Relaxed structures: Ba3SeO6

In Ba3SeO6, one Ba atom in 9 (6-fold site) was replaced by Sr or Cs. All runs used one cell of 30 atoms, in which the atoms and the lattice relaxed.

Ba3SeO6 (R-3), relaxed in mBEEF (VASP):
{"group": "R-3", "cell": {"a": 6.154, "c": 14.641}, "sites": [["Ba", "3a", 0, 0, 0], ["Ba", "6c", 0, 0, 0.2539], ["O", "18f", 0.0604, 0.5819, 0.2386], ["Se", "3b", 0, 0, 0.5]]}

Sr substituting for Ba (6-fold site) in Ba3SeO6 (R-3), 1 in 9, relaxed in r2SCAN (VASP):
{"group": "P-3", "cell": {"a": 6.036, "c": 14.72}, "sites": [["Ba", "2c", 0, 0, 0.2459], ["Ba", "2d", "1/3", "2/3", 0.0796], ["Ba", "2d", "1/3", "2/3", 0.3311], ["Ba", "2d", "1/3", "2/3", 0.5842], ["O", "6g", 0.0527, 0.4982, 0.7671], ["O", "6g", 0.1012, 0.2797, 0.4289], ["O", "6g", 0.1648, 0.7824, 0.9094], ["Se", "1b", 0, 0, 0.5], ["Se", "2d", "1/3", "2/3", 0.8383], ["Sr", "1a", 0, 0, 0]]}

Sr substituting for Ba (6-fold site) in Ba3SeO6 (R-3), 1 in 9, relaxed in PBEsol (VASP):
{"group": "P-3", "cell": {"a": 6.024, "c": 14.527}, "sites": [["Ba", "2c", 0, 0, 0.2479], ["Ba", "2d", "1/3", "2/3", 0.0792], ["Ba", "2d", "1/3", "2/3", 0.3315], ["Ba", "2d", "1/3", "2/3", 0.5858], ["O", "6g", 0.0525, 0.4872, 0.7654], ["O", "6g", 0.0925, 0.2798, 0.4276], ["O", "6g", 0.1539, 0.7718, 0.9102], ["Se", "1b", 0, 0, 0.5], ["Se", "2d", "1/3", "2/3", 0.8379], ["Sr", "1a", 0, 0, 0]]}

Sr substituting for Ba (6-fold site) in Ba3SeO6 (R-3), 1 in 9, relaxed in mBEEF (VASP):
{"group": "P-3", "cell": {"a": 6.072, "c": 14.713}, "sites": [["Ba", "2c", 0, 0, 0.2472], ["Ba", "2d", "1/3", "2/3", 0.0788], ["Ba", "2d", "1/3", "2/3", 0.3315], ["Ba", "2d", "1/3", "2/3", 0.5853], ["O", "6g", 0.055, 0.49, 0.7664], ["O", "6g", 0.0908, 0.2769, 0.4287], ["O", "6g", 0.157, 0.7721, 0.9091], ["Se", "1b", 0, 0, 0.5], ["Se", "2d", "1/3", "2/3", 0.8377], ["Sr", "1a", 0, 0, 0]]}

Cs substituting for Ba (6-fold site) in Ba3SeO6 (R-3), 1 in 9, spin-polarized, relaxed in r2SCAN (VASP):
{"group": "P-3", "cell": {"a": 6.241, "c": 14.506}, "sites": [["Ba", "2c", 0, 0, 0.2558], ["Ba", "2d", "1/3", "2/3", 0.0704], ["Ba", "2d", "1/3", "2/3", 0.3325], ["Ba", "2d", "1/3", "2/3", 0.5846], ["Cs", "1a", 0, 0, 0], ["O", "6g", 0.0727, 0.4631, 0.753], ["O", "6g", 0.0894, 0.2718, 0.4276], ["O", "6g", 0.1252, 0.7137, 0.8976], ["Se", "1b", 0, 0, 0.5], ["Se", "2d", "1/3", "2/3", 0.826]]}

Cs substituting for Ba (6-fold site) in Ba3SeO6 (R-3), 1 in 9, spin-polarized, relaxed in PBEsol (VASP):
{"group": "P-3", "cell": {"a": 6.209, "c": 14.378}, "sites": [["Ba", "2c", 0, 0, 0.2558], ["Ba", "2d", "1/3", "2/3", 0.0693], ["Ba", "2d", "1/3", "2/3", 0.3323], ["Ba", "2d", "1/3", "2/3", 0.585], ["Cs", "1a", 0, 0, 0], ["O", "6g", 0.0713, 0.4595, 0.7518], ["O", "6g", 0.086, 0.2735, 0.4267], ["O", "6g", 0.1212, 0.7116, 0.8985], ["Se", "1b", 0, 0, 0.5], ["Se", "2d", "1/3", "2/3", 0.8259]]}

Cs substituting for Ba (6-fold site) in Ba3SeO6 (R-3), 1 in 9, spin-polarized, relaxed in mBEEF (VASP):
{"group": "P-3", "cell": {"a": 6.271, "c": 14.583}, "sites": [["Ba", "2c", 0, 0, 0.2577], ["Ba", "2d", "1/3", "2/3", 0.0686], ["Ba", "2d", "1/3", "2/3", 0.3321], ["Ba", "2d", "1/3", "2/3", 0.5855], ["Cs", "1a", 0, 0, 0], ["O", "6g", 0.0761, 0.4592, 0.7525], ["O", "6g", 0.086, 0.2705, 0.4278], ["O", "6g", 0.1207, 0.7052, 0.8968], ["Se", "1b", 0, 0, 0.5], ["Se", "2d", "1/3", "2/3", 0.8255]]}
